Relaxed structures from a DFT study of interstitial H in amorphous In-Zn oxide (In:Zn = 1:1)

They can include metastable forms and reference structures, such as a clean host or a free molecule. Learned potentials proposed many of the starting structures, and made any amorphous part.

A periodic cell (HIn36O90Zn36, charge +1), relaxed in r2SCAN:
163
Lattice="12.7732 0 0 0 12.7732 0 0 0 12.7732" pbc="T T T"
H 1.236 0.026 0.132
O 2.124 0.428 0.193
O 5.082 8.798 0.248
O 10.915 9.658 0.195
O 8.896 5.176 0.325
Zn 9.823 6.867 0.342
Zn 3.502 11.822 0.371
O 7.244 0.884 0.456
O 4.185 3.02 0.512
Zn 1.591 9.703 0.495
Zn 6.572 11.837 0.476
O 0.911 7.891 0.607
In 11.703 11.617 0.9
Zn 0.034 2.329 1.038
O 8.197 7.915 1.018
Zn 5.764 1.939 1.149
O 11.893 4.017 1.063
O 6.117 5.673 1.108
O 3.108 5.823 1.104
Zn 9.098 1.064 1.211
In 9.079 9.789 1.158
Zn 12.049 8.552 1.606
O 3.054 10.376 1.567
O 9.574 11.956 1.564
O 4.514 0.405 1.691
O 12.312 0.631 1.8
O 1.674 3.189 1.85
O 9.205 2.878 1.923
Zn 7.742 4.356 1.909
Zn 4.721 4.572 1.89
O 10.981 6.981 1.901
O 0.234 10.29 1.912
In 2.733 1.397 2.128
Zn 1.974 7.059 2.073
In 4.906 9.578 2.235
Zn 6.937 7 2.313
Zn 12.021 5.328 2.427
O 6.601 11.151 2.403
O 6.185 3.197 2.614
O 5.434 7.857 3.181
O 0.886 5.906 3.281
O 9.422 9.536 3.291
Zn 5.147 12.296 3.296
O 8.122 5.875 3.43
In 1.945 10.53 3.397
In 8.554 11.493 3.427
O 2.24 8.345 3.571
O 1.875 12.767 3.564
In 2.029 4.193 3.749
O 4.033 4.912 3.747
In 9.957 7.02 3.742
In 10.132 3.087 3.768
In 12.52 0.195 3.916
O 4.095 10.728 3.873
O 3.089 2.318 4.052
O 10.886 4.995 4.097
O 11.735 8.185 4.229
In 5.081 2.882 4.339
O 10.579 12.098 4.279
O 11.848 2.1 4.394
In 4.156 6.97 4.575
In 11.06 10.061 4.742
O 0.255 10.942 4.729
O 5.068 0.675 4.827
In 0.773 7.433 4.936
O 8.835 2.075 5.007
Zn 7.746 5.822 5.416
O 8.11 11.887 5.358
In 2.766 0.764 5.512
O 1.28 3.878 5.63
Zn 9.664 0.441 5.667
O 5.869 6.346 5.743
Zn 4.323 10.513 5.739
O 2.52 6.613 5.849
O 9.489 6.733 5.803
Zn 6.39 12.61 5.946
Zn 10.89 5.347 6.143
Zn 7.624 2.867 6.236
O 4.279 8.618 6.168
In 12.548 2.674 6.316
O 5.573 3.184 6.26
O 0.68 0.8 6.41
O 2.786 11.57 6.425
O 12.536 6.327 6.642
O 10.066 9.828 6.629
O 6.025 10.756 6.565
Zn 0.914 10.929 6.568
O 0.922 8.917 6.716
Zn 8.054 10.356 6.736
Zn 5.95 7.989 6.857
O 7.725 4.638 7.003
O 10.912 3.657 7.096
O 7.067 1.18 7.214
In 1.583 5.244 7.17
In 5.438 4.987 7.344
Zn 9.525 7.967 7.283
O 3.404 1.476 7.405
O 10.259 0.145 7.478
O 7.64 8.422 7.613
In 2.817 8.473 7.591
Zn 10.757 11.068 8.02
O 3.412 4.668 8.106
In 5.332 1.784 8.232
In 12.611 7.84 8.168
O 12.713 11.23 8.235
Zn 0.174 0.474 8.318
Zn 3.08 12.217 8.282
O 0.843 3.536 8.393
In 8.501 0.51 8.525
O 5.224 6.855 8.54
Zn 5.863 10.748 8.484
O 7.849 11.27 8.499
Zn 2.665 2.841 8.56
O 1.776 6.928 8.674
Zn 10.527 2.972 8.844
O 10.678 7.56 8.819
O 4.91 12.408 8.791
Zn 7.812 4.177 8.935
O 5.859 3.735 9.044
O 2.952 9.999 9.046
O 8.734 2.493 9.355
O 11.841 1.589 9.539
In 7.085 7.585 9.545
O 1.701 0 9.586
In 3.529 6.088 9.698
O 8.288 5.769 9.907
O 5.979 9.536 9.981
O 10.451 10.804 9.973
Zn 10.19 6.046 10.138
In 1.028 10.8 10.094
O 3.473 2.214 10.241
O 0.125 8.807 10.187
O 6.168 1.43 10.33
In 0.11 3.64 10.347
In 8.274 10.659 10.435
O 10.883 4.203 10.532
O 8.792 12.763 10.593
O 8.638 8.609 10.707
Zn 5.111 12.713 10.651
In 10.902 0.198 10.816
In 10.789 8.899 10.816
In 4.107 9.584 10.996
Zn 2.05 1.199 11.074
In 5.117 3.23 11.094
O 1.265 5.25 11.15
O 3.155 7.632 11.165
In 7.972 1.801 11.354
O 4.057 5.001 11.376
O 6.318 6.952 11.406
In 0.923 7.247 11.401
O 11.127 6.987 11.621
O 2.318 10.517 11.715
Zn 7.395 5.409 11.849
O 12.476 12.024 11.758
O 0.96 2.617 11.945
O 6.988 3.52 12.008
O 5 11.492 12.01
O 10.02 1.689 12.248
Zn 6.986 8.586 12.315
O 7.715 10.475 12.474
In 10.273 3.73 12.66
In 2.395 4.148 12.691
In 4.601 6.724 12.651

A periodic cell (HIn36O90Zn36, charge +1), relaxed in HSE06:
163
Lattice="12.7732 0 0 0 12.7732 0 0 0 12.7732" pbc="T T T"
H 1.205 0.024 0.189
O 2.086 0.43 0.232
O 5.074 8.821 0.246
O 10.886 9.682 0.18
O 7.213 0.901 0.436
O 4.234 3.083 0.444
O 8.885 5.158 0.354
Zn 9.758 6.877 0.39
Zn 3.5 11.855 0.403
Zn 6.539 11.852 0.419
Zn 1.575 9.75 0.522
O 0.936 7.913 0.558
In 11.677 11.623 0.906
Zn 0.058 2.338 1.038
O 8.159 7.957 1.021
Zn 5.729 1.943 1.148
O 11.86 3.98 1.087
O 6.121 5.692 1.112
O 3.129 5.862 1.069
In 9.059 9.81 1.139
Zn 9.055 1.08 1.198
Zn 12.028 8.54 1.465
O 3.051 10.402 1.582
O 9.555 11.971 1.564
O 4.46 0.449 1.724
O 12.34 0.617 1.796
O 1.711 3.185 1.86
Zn 7.745 4.353 1.933
Zn 4.736 4.576 1.876
O 10.979 6.992 1.923
O 0.2 10.293 1.904
O 9.193 2.87 1.954
Zn 1.956 7.061 2.054
In 2.662 1.36 2.198
In 4.893 9.575 2.236
Zn 6.93 7.016 2.326
Zn 12.019 5.327 2.411
O 6.569 11.155 2.372
O 6.172 3.186 2.619
O 5.393 7.853 3.183
O 0.89 5.89 3.255
O 9.418 9.562 3.26
Zn 5.115 12.278 3.291
O 8.133 5.902 3.438
In 1.923 10.512 3.405
In 8.536 11.481 3.409
O 2.168 8.364 3.553
O 1.848 12.739 3.605
O 4.033 4.883 3.727
In 10.158 3.057 3.761
In 2.035 4.203 3.773
In 9.989 6.968 3.774
In 12.494 0.156 3.895
O 4.079 10.699 3.879
O 3.057 2.301 4.092
O 10.898 4.96 4.103
In 5.055 2.845 4.319
O 11.692 8.142 4.349
O 10.569 12.076 4.266
O 11.862 2.062 4.38
In 4.171 6.927 4.583
In 11.033 10.043 4.729
O 0.227 10.921 4.728
O 5.048 0.652 4.827
In 0.773 7.415 4.93
O 8.874 2.069 5.009
O 8.085 11.865 5.325
Zn 7.761 5.825 5.429
In 2.759 0.755 5.552
O 1.267 3.869 5.638
Zn 9.646 0.405 5.659
O 5.873 6.336 5.736
O 2.503 6.527 5.748
Zn 4.321 10.482 5.742
O 9.51 6.695 5.828
Zn 6.379 12.588 5.944
Zn 7.636 2.843 6.214
O 5.6 3.165 6.209
Zn 10.929 5.331 6.162
O 4.241 8.583 6.209
In 12.552 2.65 6.281
O 2.774 11.556 6.431
O 0.7 0.813 6.451
O 10.056 9.836 6.62
O 6.008 10.745 6.591
Zn 0.895 10.916 6.561
O 12.584 6.298 6.674
O 0.929 8.894 6.734
Zn 8.039 10.35 6.749
Zn 5.941 7.97 6.869
O 7.723 4.611 6.992
O 10.977 3.642 7.116
O 7.084 1.158 7.2
In 1.627 5.224 7.169
In 5.476 4.945 7.306
Zn 9.539 7.976 7.274
O 3.43 1.495 7.413
O 10.242 0.131 7.473
O 7.645 8.418 7.601
In 2.8 8.551 7.636
Zn 10.756 11.065 8.024
O 3.456 4.664 8.085
In 5.366 1.757 8.212
In 12.637 7.799 8.175
O 12.718 11.223 8.242
Zn 0.18 0.469 8.34
Zn 3.073 12.191 8.29
In 8.508 0.516 8.526
O 0.92 3.578 8.482
O 5.316 6.808 8.521
Zn 5.877 10.795 8.528
O 7.856 11.282 8.513
Zn 2.716 2.828 8.614
O 1.852 6.94 8.669
O 10.707 7.555 8.81
O 4.893 12.424 8.795
Zn 10.565 2.953 8.863
Zn 7.812 4.164 8.932
O 5.851 3.708 9.011
O 2.934 10.049 9.066
O 8.756 2.489 9.337
In 7.107 7.598 9.54
O 11.853 1.577 9.555
In 3.646 6.108 9.637
O 1.695 12.762 9.61
O 8.279 5.77 9.889
O 5.95 9.518 9.977
O 10.47 10.776 9.977
In 1.013 10.796 10.094
Zn 10.171 6.047 10.151
O 0.145 8.775 10.183
O 6.204 1.428 10.301
O 3.554 2.064 10.292
In 0.133 3.737 10.384
In 8.315 10.683 10.431
O 10.9 4.206 10.549
Zn 4.86 0.157 10.643
O 8.835 12.771 10.582
O 8.619 8.64 10.679
In 10.91 0.228 10.833
In 10.785 8.873 10.798
In 4.13 9.652 11.019
Zn 1.986 1.196 11.099
In 5.145 3.247 11.074
O 3.257 7.654 11.105
In 7.967 1.793 11.334
O 4.055 5.006 11.317
O 1.238 5.304 11.254
O 6.334 6.959 11.4
In 1.133 7.323 11.354
O 10.981 7.008 11.651
O 2.291 10.481 11.705
Zn 7.421 5.417 11.835
O 12.447 12.038 11.779
O 0.988 2.664 11.938
O 7.017 3.534 11.941
O 4.94 11.596 11.958
O 9.994 1.714 12.248
Zn 6.978 8.616 12.285
O 7.712 10.504 12.45
In 4.636 6.729 12.631
In 10.262 3.738 12.662
In 2.427 4.17 12.701

A periodic cell (In36O90Zn36), relaxed in r2SCAN:
162
Lattice="12.7732 0 0 0 12.7732 0 0 0 12.7732" pbc="T T T"
O 5.1 8.832 0.218
O 10.946 9.694 0.153
O 2.065 0.451 0.34
O 8.905 5.176 0.344
Zn 3.389 11.882 0.32
O 7.269 0.89 0.449
Zn 9.81 6.88 0.352
Zn 6.482 11.879 0.417
O 4.243 3.078 0.519
Zn 1.627 9.706 0.51
O 0.935 7.891 0.578
In 11.846 11.666 0.821
Zn 0.107 2.273 1.01
O 8.214 7.958 1.01
O 11.881 3.953 1.123
O 6.132 5.708 1.097
O 3.125 5.86 1.084
In 9.101 9.845 1.105
Zn 9.138 1.032 1.189
Zn 5.809 1.965 1.167
Zn 12.046 8.565 1.504
O 3.088 10.395 1.558
O 9.609 11.94 1.555
O 4.616 0.443 1.721
O 12.149 0.68 1.823
O 1.701 3.221 1.839
O 9.207 2.86 1.903
Zn 7.772 4.372 1.927
Zn 4.745 4.595 1.883
O 11.01 6.992 1.893
O 0.254 10.286 1.899
In 2.761 1.377 2.077
Zn 1.978 7.068 2.07
In 4.939 9.612 2.213
Zn 6.952 7.033 2.302
Zn 12.043 5.33 2.411
O 6.612 11.147 2.376
O 6.225 3.234 2.629
O 5.438 7.878 3.165
O 0.901 5.911 3.281
O 9.45 9.526 3.264
Zn 5.172 12.302 3.304
O 8.135 5.903 3.418
In 1.967 10.548 3.387
In 8.568 11.483 3.4
O 2.252 8.347 3.577
O 1.863 12.77 3.576
In 10.186 3.066 3.717
In 2.037 4.182 3.737
O 4.038 4.921 3.734
In 9.978 7.029 3.734
In 12.509 0.18 3.889
O 4.111 10.735 3.874
O 3.096 2.308 4.025
O 10.896 4.99 4.084
In 5.081 2.872 4.316
O 11.733 8.156 4.299
O 10.579 12.092 4.288
O 11.871 2.086 4.412
In 4.157 6.983 4.557
In 11.062 10.052 4.723
O 0.256 10.926 4.717
O 5.061 0.676 4.847
In 0.793 7.42 4.946
O 8.87 2.091 4.982
O 8.101 11.876 5.329
Zn 7.755 5.832 5.407
In 2.762 0.777 5.513
O 1.294 3.863 5.627
Zn 9.655 0.442 5.653
O 5.874 6.352 5.727
Zn 4.317 10.52 5.741
O 9.501 6.72 5.798
O 2.541 6.592 5.857
Zn 6.391 12.594 5.934
Zn 10.911 5.342 6.124
Zn 7.648 2.88 6.197
O 5.592 3.187 6.233
O 4.275 8.62 6.162
In 12.563 2.663 6.327
O 0.7 0.8 6.44
O 2.777 11.573 6.418
O 10.056 9.826 6.61
O 6.016 10.753 6.576
Zn 0.903 10.931 6.558
O 12.569 6.293 6.656
O 0.928 8.909 6.723
Zn 8.047 10.354 6.728
Zn 5.953 7.999 6.842
O 7.729 4.64 6.993
O 10.946 3.67 7.111
O 7.091 1.186 7.17
In 1.622 5.206 7.182
In 5.444 4.979 7.321
Zn 9.537 7.968 7.267
O 3.41 1.502 7.41
O 10.246 0.147 7.465
O 7.648 8.417 7.597
In 2.823 8.486 7.6
Zn 10.751 11.07 7.994
O 3.43 4.621 8.138
In 5.363 1.78 8.189
In 12.619 7.813 8.164
O 12.708 11.242 8.225
Zn 0.203 0.486 8.344
Zn 3.063 12.188 8.283
O 0.893 3.512 8.431
In 8.491 0.517 8.514
O 5.245 6.85 8.514
Zn 5.849 10.81 8.507
O 7.837 11.284 8.473
Zn 2.689 2.766 8.685
O 1.804 6.922 8.682
Zn 10.53 2.983 8.849
O 10.68 7.548 8.807
O 4.885 12.442 8.789
Zn 7.809 4.173 8.93
O 5.854 3.733 9.028
O 2.964 10.025 9.031
O 8.736 2.495 9.341
O 11.836 1.599 9.526
In 7.094 7.588 9.531
O 1.708 0.007 9.617
In 3.578 6.091 9.678
O 8.284 5.769 9.894
O 10.402 10.773 9.921
O 5.997 9.546 9.966
Zn 10.182 6.043 10.147
In 0.988 10.814 10.1
O 0.126 8.793 10.163
O 6.177 1.43 10.31
O 3.501 2.03 10.37
In 0.113 3.664 10.358
In 8.232 10.662 10.414
O 10.882 4.205 10.545
Zn 4.751 0.21 10.648
O 8.779 12.757 10.571
O 8.618 8.615 10.712
In 10.868 0.2 10.766
In 10.78 8.9 10.795
In 4.136 9.655 10.994
In 5.134 3.226 11.099
O 3.215 7.654 11.128
O 1.268 5.27 11.17
Zn 1.938 1.049 11.286
In 7.959 1.787 11.349
O 4.06 4.993 11.354
O 6.327 6.952 11.391
In 1.034 7.288 11.358
O 11.071 7.002 11.624
O 12.433 11.969 11.615
O 2.294 10.475 11.691
O 0.954 2.651 11.946
Zn 7.408 5.416 11.857
O 4.912 11.604 11.932
O 7.01 3.531 11.992
O 10.02 1.683 12.217
Zn 7.004 8.598 12.296
O 7.679 10.514 12.456
In 4.618 6.747 12.637
In 10.279 3.711 12.687
In 2.413 4.152 12.702

A periodic cell (HIn36O90Zn36, charge -1), relaxed in r2SCAN:
163
Lattice="12.7732 0 0 0 12.7732 0 0 0 12.7732" pbc="T T T"
H 10.82 12.109 0.026
O 10.793 9.252 0.074
O 5.098 8.799 0.216
O 8.96 5.368 0.29
Zn 9.914 7.075 0.328
Zn 3.443 11.849 0.328
O 1.902 0.238 0.396
O 7.173 0.931 0.429
Zn 1.767 9.514 0.402
Zn 6.527 11.871 0.424
O 4.258 3.072 0.476
O 0.927 7.805 0.573
In 12.679 12.04 0.616
O 11.882 4.129 1.016
Zn 0.015 2.463 1.085
O 6.149 5.694 1.132
O 3.136 5.801 1.087
O 8.229 8.082 1.084
In 9.202 10.006 1.111
Zn 9.052 1.088 1.212
Zn 5.712 1.918 1.199
Zn 12.073 8.628 1.459
O 3.082 10.339 1.531
O 4.446 0.441 1.723
O 0.325 10.313 1.735
O 1.715 3.225 1.837
O 9.169 12.032 1.773
O 12.293 0.823 1.928
O 9.163 2.967 1.904
Zn 7.714 4.431 1.892
Zn 4.734 4.584 1.891
O 11.041 7.048 1.936
In 2.585 1.311 2.118
Zn 1.964 6.985 2.066
In 4.907 9.568 2.219
Zn 6.981 7.088 2.276
Zn 11.987 5.374 2.441
O 6.437 11.117 2.388
O 6.169 3.204 2.636
O 5.424 7.844 3.169
O 0.88 5.869 3.306
O 9.408 9.514 3.327
In 1.918 10.486 3.344
Zn 5.035 12.281 3.297
O 8.112 5.922 3.421
In 8.348 11.392 3.509
O 2.216 8.289 3.553
O 1.807 12.725 3.606
O 4.015 4.89 3.749
In 9.933 7.089 3.73
In 10.096 3.095 3.756
In 2.022 4.161 3.762
O 4.02 10.692 3.877
In 12.455 0.181 3.979
O 3.053 2.278 4.032
O 10.852 5.003 4.091
In 5.048 2.837 4.33
O 11.697 8.147 4.388
O 10.564 12.081 4.351
O 11.768 2.097 4.463
In 4.143 6.944 4.55
In 11.009 10.055 4.749
O 0.236 10.86 4.675
O 5.036 0.648 4.845
O 8.789 2.068 4.977
In 0.774 7.386 4.951
Zn 7.727 5.814 5.398
O 8.062 11.853 5.432
In 2.706 0.774 5.518
Zn 9.626 0.44 5.65
O 1.27 3.808 5.641
O 5.845 6.317 5.739
Zn 4.284 10.491 5.734
O 9.464 6.712 5.797
O 2.536 6.54 5.873
Zn 6.334 12.585 5.988
Zn 10.876 5.336 6.125
O 4.27 8.585 6.107
Zn 7.609 2.87 6.22
O 5.559 3.178 6.246
O 0.638 0.765 6.404
In 12.512 2.643 6.362
O 2.759 11.568 6.388
Zn 0.91 10.871 6.508
O 5.959 10.739 6.609
O 12.556 6.249 6.651
O 0.97 8.86 6.7
O 10.029 9.819 6.654
Zn 5.932 7.976 6.828
Zn 8.016 10.328 6.784
O 7.699 4.634 6.987
O 10.906 3.667 7.142
O 7.086 1.17 7.197
In 1.596 5.142 7.199
In 5.389 4.973 7.345
Zn 9.513 7.957 7.255
O 3.426 1.508 7.392
O 10.255 0.15 7.458
In 2.857 8.362 7.575
O 7.615 8.401 7.588
Zn 10.747 11.073 8.02
In 12.623 7.8 8.131
In 5.372 1.792 8.212
O 3.391 4.566 8.185
O 12.709 11.177 8.159
Zn 3.124 12.251 8.182
Zn 0.124 0.42 8.355
O 0.859 3.413 8.432
In 8.515 0.502 8.532
O 5.152 6.863 8.518
Zn 5.827 10.808 8.542
O 7.825 11.276 8.503
Zn 2.663 2.682 8.742
O 1.758 6.853 8.658
O 10.677 7.529 8.768
O 4.901 12.456 8.811
Zn 10.516 2.908 8.873
Zn 7.803 4.179 8.919
O 5.846 3.743 9.037
O 3.018 9.919 8.984
O 8.696 2.492 9.32
O 1.772 0.002 9.443
In 7.064 7.596 9.531
O 11.78 1.516 9.602
In 3.472 6.057 9.725
O 8.299 5.789 9.849
O 6.005 9.529 9.971
In 1.129 10.733 9.953
O 10.43 10.779 9.962
Zn 10.213 5.991 10.079
O 0.145 8.767 10.114
O 6.143 1.448 10.331
In 0.083 3.536 10.374
In 8.257 10.66 10.433
O 3.448 1.99 10.454
O 10.876 4.168 10.515
O 8.783 12.764 10.586
Zn 4.684 0.24 10.672
O 8.634 8.593 10.667
In 10.786 8.841 10.715
In 10.88 0.085 10.984
In 4.159 9.579 10.989
In 5.152 3.219 11.124
O 1.308 5.162 11.104
Zn 1.737 0.873 11.235
O 3.154 7.612 11.17
In 7.949 1.797 11.342
O 0.051 12.079 11.301
O 4.086 4.979 11.362
O 6.346 6.974 11.409
In 0.772 7.13 11.373
O 11.273 6.896 11.497
O 2.365 10.464 11.651
Zn 7.467 5.46 11.807
O 7.066 3.59 11.949
O 4.943 11.616 11.932
O 0.933 2.551 11.988
O 9.937 1.782 12.262
Zn 7.043 8.599 12.356
O 7.702 10.515 12.45
In 4.616 6.721 12.628
In 10.21 3.8 12.675
In 2.436 4.089 12.665

A periodic cell (HIn36O90Zn36, charge -1), relaxed in HSE06:
163
Lattice="12.7732 0 0 0 12.7732 0 0 0 12.7732" pbc="T T T"
O 10.779 9.295 0.07
O 5.096 8.781 0.24
H 10.91 12.389 0.161
O 1.933 0.248 0.287
O 8.97 5.37 0.293
Zn 9.901 7.087 0.346
O 7.114 0.951 0.41
O 4.308 3.123 0.381
Zn 1.773 9.538 0.418
Zn 3.467 11.858 0.357
Zn 6.56 11.86 0.445
O 0.927 7.824 0.558
In 12.748 12.072 0.594
Zn 0.068 2.533 1.041
O 11.836 4.115 1.02
O 6.166 5.686 1.138
O 3.16 5.825 1.06
O 8.221 8.099 1.092
In 9.195 10.012 1.117
Zn 8.963 1.122 1.216
Zn 5.62 1.895 1.2
Zn 12.07 8.654 1.422
O 3.086 10.355 1.553
O 0.331 10.346 1.724
O 4.324 0.481 1.768
O 1.779 3.25 1.816
O 9.09 12.048 1.76
O 9.14 2.971 1.948
Zn 7.697 4.42 1.922
Zn 4.741 4.58 1.878
O 11.038 7.071 1.948
O 12.672 0.862 1.988
Zn 1.953 6.975 2.048
In 2.404 1.246 2.161
In 4.887 9.547 2.233
Zn 6.976 7.09 2.283
Zn 11.973 5.38 2.427
O 6.385 11.12 2.393
O 6.122 3.17 2.639
O 5.396 7.828 3.182
O 0.872 5.854 3.276
O 9.386 9.557 3.309
Zn 4.934 12.262 3.293
O 8.117 5.937 3.434
In 1.897 10.457 3.355
O 2.136 8.308 3.519
In 8.293 11.384 3.49
O 4.007 4.866 3.733
O 1.834 12.65 3.697
In 10.094 3.082 3.777
In 2.021 4.165 3.76
In 9.951 7.041 3.751
O 4.002 10.639 3.897
In 12.479 0.159 4.026
O 2.984 2.252 4.056
O 10.851 4.982 4.094
In 4.984 2.798 4.309
O 10.578 12.089 4.325
O 11.658 8.143 4.421
O 11.757 2.066 4.466
In 4.161 6.901 4.568
In 10.975 10.06 4.731
O 0.205 10.838 4.686
O 4.999 0.621 4.852
In 0.751 7.386 4.922
O 8.796 2.069 4.989
Zn 7.733 5.815 5.414
O 8.047 11.849 5.404
Zn 9.619 0.421 5.633
In 2.723 0.746 5.554
O 1.241 3.831 5.628
O 5.845 6.308 5.745
O 2.5 6.506 5.763
O 9.473 6.691 5.813
Zn 4.273 10.463 5.751
Zn 6.323 12.575 5.984
Zn 10.891 5.323 6.145
Zn 7.575 2.838 6.21
O 5.55 3.162 6.197
O 4.24 8.551 6.159
In 12.522 2.642 6.342
O 0.645 0.78 6.432
O 2.754 11.55 6.436
Zn 0.892 10.872 6.512
O 10.015 9.83 6.635
O 5.954 10.727 6.605
O 12.568 6.25 6.651
O 0.943 8.852 6.696
Zn 8.007 10.335 6.792
Zn 5.914 7.943 6.873
O 7.683 4.606 6.98
O 7.065 1.149 7.209
O 10.941 3.65 7.154
In 1.615 5.166 7.162
Zn 9.513 7.969 7.25
In 5.419 4.935 7.323
O 3.429 1.499 7.408
O 10.223 0.142 7.453
O 7.614 8.403 7.596
In 2.807 8.452 7.59
Zn 10.754 11.077 8.008
O 3.412 4.612 8.134
In 12.628 7.776 8.128
In 5.362 1.758 8.226
O 12.717 11.184 8.172
Zn 3.095 12.236 8.242
Zn 0.142 0.415 8.394
O 0.881 3.462 8.448
In 8.508 0.498 8.536
O 5.246 6.808 8.532
Zn 5.824 10.793 8.539
O 7.803 11.286 8.519
O 1.808 6.874 8.608
Zn 2.691 2.749 8.697
O 10.691 7.528 8.758
O 4.891 12.438 8.82
Zn 10.542 2.882 8.889
Zn 7.804 4.166 8.921
O 5.842 3.705 9.004
O 2.995 9.961 8.999
O 8.714 2.479 9.305
In 7.09 7.589 9.54
O 1.752 12.77 9.527
O 11.793 1.497 9.643
In 3.527 6.102 9.675
O 8.311 5.785 9.839
O 10.39 10.745 9.928
O 5.982 9.512 9.972
In 1.118 10.719 9.987
Zn 10.22 6.004 10.08
O 0.154 8.728 10.096
O 6.175 1.444 10.309
O 3.508 2.029 10.389
In 0.107 3.583 10.372
In 8.27 10.648 10.423
O 10.903 4.177 10.516
O 8.81 12.759 10.59
Zn 4.803 0.187 10.68
O 8.639 8.59 10.667
In 10.794 8.855 10.716
In 10.883 0.072 10.997
In 4.168 9.571 11.013
In 5.178 3.245 11.089
O 1.29 5.197 11.138
O 3.197 7.618 11.137
Zn 1.934 1.003 11.21
In 7.953 1.794 11.327
O 4.092 5.002 11.303
O 12.663 11.807 11.314
O 6.366 6.983 11.417
In 0.757 7.141 11.383
O 11.258 6.926 11.507
O 2.39 10.443 11.654
Zn 7.49 5.471 11.805
O 7.095 3.604 11.86
O 0.985 2.601 11.959
O 4.966 11.603 11.971
O 9.89 1.814 12.274
Zn 7.042 8.611 12.359
O 7.724 10.518 12.435
In 2.482 4.124 12.646
In 4.634 6.715 12.601
In 10.191 3.809 12.655

A periodic cell (In36O90Zn36), relaxed in r2SCAN:
162
Lattice="12.7732 0 0 0 12.7732 0 0 0 12.7732" pbc="T T T"
O 10.923 9.51 0.055
O 5.115 8.804 0.235
O 2.014 0.312 0.333
O 8.945 5.262 0.301
Zn 9.895 6.954 0.341
O 7.213 0.917 0.434
Zn 3.525 11.866 0.37
O 4.216 3.04 0.513
Zn 1.864 9.449 0.451
Zn 6.585 11.853 0.453
O 0.935 7.797 0.586
In 0.181 12.001 0.639
O 11.892 4.106 1.024
O 8.277 8.019 1.05
Zn 0.034 2.435 1.079
O 6.152 5.696 1.122
O 3.149 5.817 1.104
In 9.225 9.939 1.103
Zn 9.099 1.055 1.225
Zn 5.765 1.945 1.179
Zn 12.075 8.657 1.413
O 3.134 10.362 1.548
O 4.519 0.434 1.72
O 9.282 11.992 1.695
O 12.214 0.751 1.797
O 1.697 3.236 1.85
O 0.4 10.298 1.792
O 9.201 2.919 1.885
Zn 7.743 4.412 1.894
Zn 4.745 4.594 1.9
O 11.048 7.07 1.909
In 2.704 1.394 2.09
Zn 1.978 6.994 2.089
In 4.955 9.579 2.244
Zn 6.991 7.066 2.281
Zn 12.003 5.388 2.424
O 6.496 11.131 2.403
O 6.194 3.216 2.632
O 5.46 7.852 3.188
O 0.884 5.884 3.307
O 9.436 9.506 3.31
Zn 5.092 12.293 3.314
O 8.135 5.912 3.414
In 1.962 10.501 3.376
In 8.442 11.421 3.471
O 1.81 12.766 3.528
O 2.259 8.301 3.566
In 10.123 3.104 3.744
In 9.949 7.104 3.72
In 2.031 4.181 3.772
O 4.03 4.906 3.755
In 12.451 0.173 3.882
O 4.055 10.717 3.896
O 3.077 2.3 4.034
O 10.869 5.014 4.074
In 5.07 2.866 4.336
O 10.566 12.092 4.334
O 11.831 2.103 4.38
O 11.72 8.16 4.366
In 4.152 6.968 4.564
In 11.039 10.061 4.741
O 0.255 10.904 4.681
O 5.042 0.672 4.849
O 8.823 2.087 4.979
In 0.786 7.407 4.953
Zn 7.739 5.836 5.398
O 8.076 11.868 5.394
In 2.71 0.784 5.505
O 1.288 3.825 5.649
Zn 9.627 0.445 5.658
O 5.859 6.346 5.747
O 9.476 6.732 5.787
Zn 4.276 10.514 5.761
O 2.533 6.56 5.866
Zn 6.352 12.589 5.965
Zn 10.885 5.355 6.11
O 4.259 8.608 6.145
Zn 7.623 2.885 6.213
In 12.52 2.65 6.311
O 5.557 3.197 6.258
O 0.66 0.79 6.428
O 2.755 11.596 6.417
Zn 0.897 10.91 6.529
O 10.042 9.829 6.636
O 5.981 10.74 6.58
O 12.553 6.276 6.65
O 0.952 8.895 6.713
Zn 5.935 8.004 6.843
Zn 8.031 10.344 6.764
O 7.712 4.644 6.989
O 10.912 3.666 7.096
O 7.075 1.19 7.179
In 1.59 5.182 7.197
Zn 9.518 7.965 7.262
O 3.393 1.507 7.403
In 5.409 5 7.351
O 10.23 0.167 7.474
In 2.835 8.419 7.603
O 7.626 8.414 7.602
Zn 10.747 11.088 7.994
In 12.607 7.818 8.137
In 5.349 1.806 8.188
O 3.401 4.617 8.174
O 12.711 11.223 8.196
Zn 3.07 12.286 8.243
Zn 0.17 0.463 8.353
O 0.858 3.47 8.432
In 8.472 0.513 8.529
O 5.173 6.872 8.537
Zn 5.814 10.791 8.505
O 7.801 11.289 8.488
Zn 2.671 2.771 8.686
O 1.759 6.891 8.67
Zn 10.525 2.949 8.837
O 10.671 7.537 8.789
O 4.89 12.451 8.779
Zn 7.811 4.172 8.918
O 5.852 3.748 9.036
O 2.986 9.965 9.03
O 8.726 2.492 9.342
In 7.07 7.587 9.536
O 11.812 1.563 9.563
O 1.724 12.769 9.582
In 3.481 6.088 9.732
O 8.295 5.772 9.875
O 10.378 10.793 9.914
O 5.998 9.544 9.966
In 1.068 10.751 10.023
Zn 10.203 6.02 10.106
O 0.122 8.781 10.13
O 6.18 1.452 10.298
O 3.496 2.051 10.369
In 0.096 3.573 10.372
In 8.215 10.639 10.412
O 10.88 4.18 10.528
Zn 4.867 0.141 10.647
O 8.75 12.751 10.593
O 8.633 8.586 10.684
In 10.835 0.144 10.822
In 10.778 8.898 10.759
In 4.141 9.603 10.993
In 5.147 3.227 11.101
O 1.296 5.205 11.117
Zn 1.98 1.051 11.228
O 3.159 7.641 11.188
In 7.961 1.795 11.357
O 4.078 4.987 11.375
O 6.348 6.963 11.412
In 0.761 7.162 11.379
O 12.504 11.921 11.447
O 11.22 6.945 11.553
O 2.317 10.495 11.704
Zn 7.448 5.433 11.819
O 4.983 11.573 11.944
O 0.971 2.593 11.981
O 7.032 3.556 11.984
O 10.01 1.681 12.246
Zn 7.051 8.584 12.352
O 7.722 10.489 12.454
In 4.625 6.736 12.638
In 10.244 3.731 12.668
In 2.428 4.142 12.687
